Relaxed structures: Fm-3m PbSe(100) on F-43m Li2AgSb(100)

5 cells of PbSe(100) on 4 of Li2AgSb(100), with [031] along [01-1]; the film is strained by −4.2% and −4.2% in the plane and +1.1% along its normal. The learned potential PET-MAD placed the film on the substrate, for up to three pairs of terminations. DFT then relaxed up to 6 Å on each side of the interface, with the rest of the substrate held and the rest of the film rigid, and the same atoms of each slab alone.

The interface (28 Ag, 56 Li, 40 Pb, 28 Sb and 40 Se atoms), relaxed in r2SCAN+rVV10:
192
Lattice="0 9.3098 0 -9.3098 0 0 0 0 60.48" pbc="T T F"
Li -2.327 2.336 6.973
Li -6.982 6.991 6.973
Ag -4.658 0.013 7.513
Ag -0.003 4.668 7.513
Sb -9.264 2.131 8.272
Sb -4.701 2.546 8.276
Sb -4.609 6.786 8.272
Sb -0.046 7.2 8.276
Li -7.197 0.167 8.515
Li -6.772 4.491 8.508
Li -2.543 4.822 8.515
Li -2.117 9.146 8.508
Ag -2.326 2.329 9.931
Ag -6.981 6.984 9.931
Li -4.652 0.007 10.082
Ag -6.984 2.331 10.134
Li -9.307 4.662 10.082
Ag -2.329 6.985 10.134
Li -0.001 0.008 10.187
Li -4.656 4.663 10.187
Sb -2.335 0.025 11.705
Li -4.611 2.313 11.679
Li -0.036 2.348 11.678
Sb -2.322 4.635 11.704
Sb -6.99 4.68 11.705
Li -9.266 6.968 11.679
Li -4.691 7.003 11.678
Sb -6.977 9.29 11.704
Ag -4.655 0 13.318
Ag 0 0 13.318
Li -6.982 2.327 13.318
Li -2.327 2.327 13.318
Ag -4.655 4.655 13.318
Ag 0 4.655 13.318
Li -6.982 6.982 13.318
Li -2.327 6.982 13.318
Li -6.982 0 14.964
Li -2.327 0 14.964
Sb -4.655 2.327 14.964
Sb 0 2.327 14.964
Li -6.982 4.655 14.964
Li -2.327 4.655 14.964
Sb -4.655 6.982 14.964
Sb 0 6.982 14.964
Li -4.655 0 16.61
Li 0 0 16.61
Ag -6.982 2.327 16.61
Ag -2.327 2.327 16.61
Li -4.655 4.655 16.61
Li 0 4.655 16.61
Ag -6.982 6.982 16.61
Ag -2.327 6.982 16.61
Sb -6.982 0 18.255
Sb -2.327 0 18.255
Li -4.655 2.327 18.255
Li 0 2.327 18.255
Sb -6.982 4.655 18.255
Sb -2.327 4.655 18.255
Li -4.655 6.982 18.255
Li 0 6.982 18.255
Ag -4.655 0 19.901
Ag 0 0 19.901
Li -6.982 2.327 19.901
Li -2.327 2.327 19.901
Ag -4.655 4.655 19.901
Ag 0 4.655 19.901
Li -6.982 6.982 19.901
Li -2.327 6.982 19.901
Li -6.982 0 21.547
Li -2.327 0 21.547
Sb -4.655 2.327 21.547
Sb 0 2.327 21.547
Li -6.982 4.655 21.547
Li -2.327 4.655 21.547
Sb -4.655 6.982 21.547
Sb 0 6.982 21.547
Li -4.655 0 23.193
Li 0 0 23.193
Ag -6.982 2.327 23.193
Ag -2.327 2.327 23.193
Li -4.655 4.655 23.193
Li 0 4.655 23.193
Ag -6.982 6.982 23.193
Ag -2.327 6.982 23.193
Li -4.566 2.484 24.835
Sb -2.326 4.647 24.792
Sb -6.987 4.689 24.828
Li -0.043 6.872 24.811
Sb -2.319 9.283 24.845
Li -0.035 2.196 24.857
Li -4.691 7.165 24.922
Sb -6.988 9.282 24.852
Li -6.913 2.358 26.281
Ag -4.573 0.291 26.481
Li -2.341 2.415 26.526
Ag -0.028 4.524 26.458
Ag -4.632 4.876 26.451
Ag -0.051 9.051 26.485
Li -2.368 6.743 26.589
Li -7.041 6.956 26.575
Li -6.921 0.142 27.916
Sb -9.073 2.08 28.043
Li -6.999 4.514 28.049
Sb -4.805 2.613 28.157
Sb -4.679 7.308 28.16
Sb -0.133 6.722 28.253
Li -2.1 8.701 28.59
Ag -2.291 2.153 29.121
Li -3.865 4.995 29.34
Li -0.411 4.249 29.444
Ag -7.029 7.053 29.454
Li -4.546 0.507 29.796
Pb -8.672 0.996 30.985
Se -2.21 9.257 31.102
Pb -1.098 6.579 31.425
Pb -6.727 4.517 31.721
Se -5.872 1.638 31.874
Se -0.238 3.613 31.896
Se -3.852 5.393 31.867
Se -7.692 7.407 32.044
Pb -3.099 2.643 32.073
Pb -4.93 8.079 32.062
Se -6.699 4.503 34.719
Pb -5.868 1.684 34.87
Pb -0.183 3.574 34.919
Se -1.135 6.369 34.887
Se -8.61 0.781 34.961
Se -3.005 2.605 34.997
Pb -3.893 5.414 34.967
Pb -7.694 7.308 34.984
Se -4.834 8.208 34.987
Pb -2.011 9.125 35.011
Pb -8.576 0.774 38.044
Se -5.783 1.704 38.044
Pb -2.99 2.635 38.044
Se -0.197 3.567 38.044
Pb -6.714 4.497 38.044
Se -3.921 5.428 38.044
Pb -1.128 6.359 38.044
Se -7.645 7.29 38.044
Pb -4.852 8.221 38.044
Se -2.059 9.152 38.044
Se -8.576 0.774 41.149
Pb -5.783 1.704 41.149
Se -2.99 2.635 41.149
Pb -0.197 3.567 41.149
Se -6.714 4.497 41.149
Pb -3.921 5.428 41.149
Se -1.128 6.359 41.149
Pb -7.645 7.29 41.149
Se -4.852 8.221 41.149
Pb -2.059 9.152 41.149
Pb -8.576 0.774 44.255
Se -5.783 1.704 44.255
Pb -2.99 2.635 44.255
Se -0.197 3.567 44.255
Pb -6.714 4.497 44.255
Se -3.921 5.428 44.255
Pb -1.128 6.359 44.255
Se -7.645 7.29 44.255
Pb -4.852 8.221 44.255
Se -2.059 9.152 44.255
Se -8.576 0.774 47.361
Pb -5.783 1.704 47.361
Se -2.99 2.635 47.361
Pb -0.197 3.567 47.361
Se -6.714 4.497 47.361
Pb -3.921 5.428 47.361
Se -1.128 6.359 47.361
Pb -7.645 7.29 47.361
Se -4.852 8.221 47.361
Pb -2.059 9.152 47.361
Pb -8.58 0.768 50.562
Se -5.789 1.699 50.576
Pb -2.994 2.63 50.562
Se -0.203 3.561 50.576
Pb -6.718 4.492 50.562
Se -3.927 5.423 50.576
Pb -1.133 6.354 50.562
Se -7.651 7.285 50.576
Pb -4.856 8.216 50.562
Se -2.065 9.147 50.576
Se -8.578 0.777 53.497
Pb -5.782 1.705 53.518
Se -2.992 2.639 53.497
Pb -0.196 3.567 53.518
Se -6.716 4.501 53.497
Pb -3.92 5.429 53.518
Se -1.13 6.363 53.497
Pb -7.644 7.291 53.518
Se -4.854 8.225 53.497
Pb -2.058 9.153 53.518

The strained slab of Fm-3m PbSe(100) alone (40 Pb and 40 Se atoms), relaxed in r2SCAN+rVV10:
80
Lattice="0 9.3098 0 -9.3098 0 0 0 0 35.84" pbc="T T F"
Se -5.804 1.7 7.1
Se -0.219 3.562 7.1
Se -3.942 5.424 7.1
Se -7.666 7.286 7.1
Se -2.081 9.148 7.1
Pb -8.597 0.769 7.161
Pb -3.01 2.632 7.161
Pb -6.734 4.493 7.161
Pb -1.148 6.355 7.161
Pb -4.872 8.217 7.161
Se -8.59 0.767 10.113
Pb -5.797 1.698 10.079
Se -3.004 2.629 10.113
Pb -0.211 3.56 10.079
Se -6.728 4.491 10.113
Pb -3.935 5.421 10.079
Se -1.142 6.353 10.113
Pb -7.659 7.284 10.079
Se -4.866 8.215 10.113
Pb -2.073 9.146 10.079
Pb -8.595 0.77 13.263
Se -5.802 1.701 13.263
Pb -3.009 2.632 13.263
Se -0.216 3.563 13.263
Pb -6.733 4.494 13.263
Se -3.94 5.425 13.263
Pb -1.147 6.356 13.263
Se -7.664 7.287 13.263
Pb -4.871 8.218 13.263
Se -2.078 9.149 13.263
Se -8.595 0.77 16.368
Pb -5.802 1.701 16.368
Se -3.009 2.632 16.368
Pb -0.216 3.563 16.368
Se -6.733 4.494 16.368
Pb -3.94 5.425 16.368
Se -1.147 6.356 16.368
Pb -7.664 7.287 16.368
Se -4.871 8.218 16.368
Pb -2.078 9.149 16.368
Pb -8.595 0.77 19.474
Se -5.802 1.701 19.474
Pb -3.009 2.632 19.474
Se -0.216 3.563 19.474
Pb -6.733 4.494 19.474
Se -3.94 5.425 19.474
Pb -1.147 6.356 19.474
Se -7.664 7.287 19.474
Pb -4.871 8.218 19.474
Se -2.078 9.149 19.474
Se -8.595 0.77 22.58
Pb -5.802 1.701 22.58
Se -3.009 2.632 22.58
Pb -0.216 3.563 22.58
Se -6.733 4.494 22.58
Pb -3.94 5.425 22.58
Se -1.147 6.356 22.58
Pb -7.664 7.287 22.58
Se -4.871 8.218 22.58
Pb -2.078 9.149 22.58
Pb -8.599 0.764 25.782
Se -5.808 1.696 25.795
Pb -3.013 2.626 25.782
Se -0.222 3.558 25.795
Pb -6.737 4.488 25.782
Se -3.946 5.42 25.795
Pb -1.151 6.35 25.782
Se -7.67 7.282 25.795
Pb -4.875 8.212 25.782
Se -2.084 9.144 25.795
Se -8.597 0.774 28.716
Pb -5.801 1.702 28.737
Se -3.011 2.636 28.716
Pb -0.215 3.564 28.737
Se -6.735 4.498 28.716
Pb -3.939 5.426 28.737
Se -1.149 6.36 28.716
Pb -7.663 7.288 28.737
Se -4.873 8.222 28.716
Pb -2.077 9.15 28.737
